Relaxed structures: I41/amd Sn(100) on Pm-3m ScPd3(111)

3 cells of Sn(100) on 2 of ScPd3(111), with [010] along [10-1]; the film is strained by +1.7% and −3.9% in the plane and +1.7% along its normal. The learned potential PET-MAD placed the film on the substrate, for up to three pairs of terminations. DFT then relaxed up to 6 Å on each side of the interface, with the rest of the substrate held and the rest of the film rigid, and the same atoms of each slab alone.

The interface (Pd36Sc12Sn24), relaxed in r2SCAN+rVV10:
72
Lattice="5.6084 0 0 0 9.714 0 0 0 35.84" pbc="T T F"
Pd 5.605 1.642 6.528
Pd 1.379 4.04 6.53
Pd 4.22 4.039 6.529
Pd 2.801 6.499 6.528
Pd 1.416 8.896 6.529
Pd 4.183 8.897 6.53
Sc 2.801 1.623 6.604
Sc 5.605 6.481 6.604
Pd 1.398 0.812 8.791
Pd 4.206 0.811 8.791
Pd 2.8 3.243 8.791
Sc 5.603 3.239 8.762
Pd 1.402 5.668 8.791
Pd 4.202 5.669 8.791
Sc 2.799 8.096 8.762
Pd 5.605 8.1 8.791
Sc 0 0 11.068
Pd 2.804 0 11.068
Pd 1.402 2.429 11.068
Pd 4.206 2.429 11.068
Pd 0 4.857 11.068
Sc 2.804 4.857 11.068
Pd 1.402 7.285 11.068
Pd 4.206 7.285 11.068
Pd 0 1.619 13.358
Sc 2.804 1.619 13.358
Pd 1.402 4.048 13.358
Pd 4.206 4.048 13.358
Sc 0 6.476 13.358
Pd 2.804 6.476 13.358
Pd 1.402 8.905 13.358
Pd 4.206 8.905 13.358
Pd 1.416 0.789 15.638
Pd 2.826 3.217 15.624
Sc 5.596 3.235 15.634
Pd 4.224 5.649 15.623
Pd 0.019 8.082 15.636
Sc 2.788 8.1 15.636
Pd 4.191 0.806 15.693
Pd 1.386 5.666 15.673
Sc 2.812 4.849 17.716
Pd 1.441 2.42 17.827
Pd 4.221 7.261 17.824
Sc 0.006 9.706 17.756
Pd 5.605 4.864 18.048
Pd 1.386 7.264 18.048
Pd 2.797 0.002 18.087
Pd 4.205 2.427 18.058
Sn 4.199 4.08 20.322
Sn 4.195 0.84 20.394
Sn 1.345 2.262 20.399
Sn 1.444 5.542 20.356
Sn 4.229 7.376 20.4
Sn 1.427 8.78 20.355
Sn 4.205 0.646 23.314
Sn 1.437 2.481 23.348
Sn 4.242 3.889 23.278
Sn 1.393 5.733 23.287
Sn 4.216 7.123 23.349
Sn 1.41 8.967 23.303
Sn 4.213 0.922 26.297
Sn 1.411 2.219 26.295
Sn 4.213 4.16 26.297
Sn 1.411 5.457 26.295
Sn 4.213 7.398 26.297
Sn 1.411 8.695 26.295
Sn 4.216 0.649 29.263
Sn 1.41 2.495 29.265
Sn 4.216 3.887 29.263
Sn 1.41 5.734 29.265
Sn 4.216 7.125 29.263
Sn 1.41 8.972 29.265

The strained slab of I41/amd Sn(100) alone (Sn24), relaxed in r2SCAN+rVV10:
24
Lattice="5.6084 0 0 0 9.714 0 0 0 22.4" pbc="T T F"
Sn 4.224 0.834 6.829
Sn 1.42 2.288 6.828
Sn 4.224 4.072 6.829
Sn 1.42 5.526 6.827
Sn 4.224 7.31 6.829
Sn 1.42 8.764 6.828
Sn 4.224 0.681 9.718
Sn 1.42 2.44 9.717
Sn 4.224 3.919 9.718
Sn 1.42 5.678 9.716
Sn 4.224 7.157 9.718
Sn 1.42 8.916 9.717
Sn 4.223 0.912 12.685
Sn 1.42 2.208 12.684
Sn 4.223 4.15 12.685
Sn 1.42 5.447 12.684
Sn 4.223 7.388 12.685
Sn 1.42 8.685 12.684
Sn 4.225 0.639 15.652
Sn 1.419 2.485 15.654
Sn 4.225 3.877 15.652
Sn 1.419 5.723 15.654
Sn 4.225 7.115 15.652
Sn 1.419 8.961 15.654
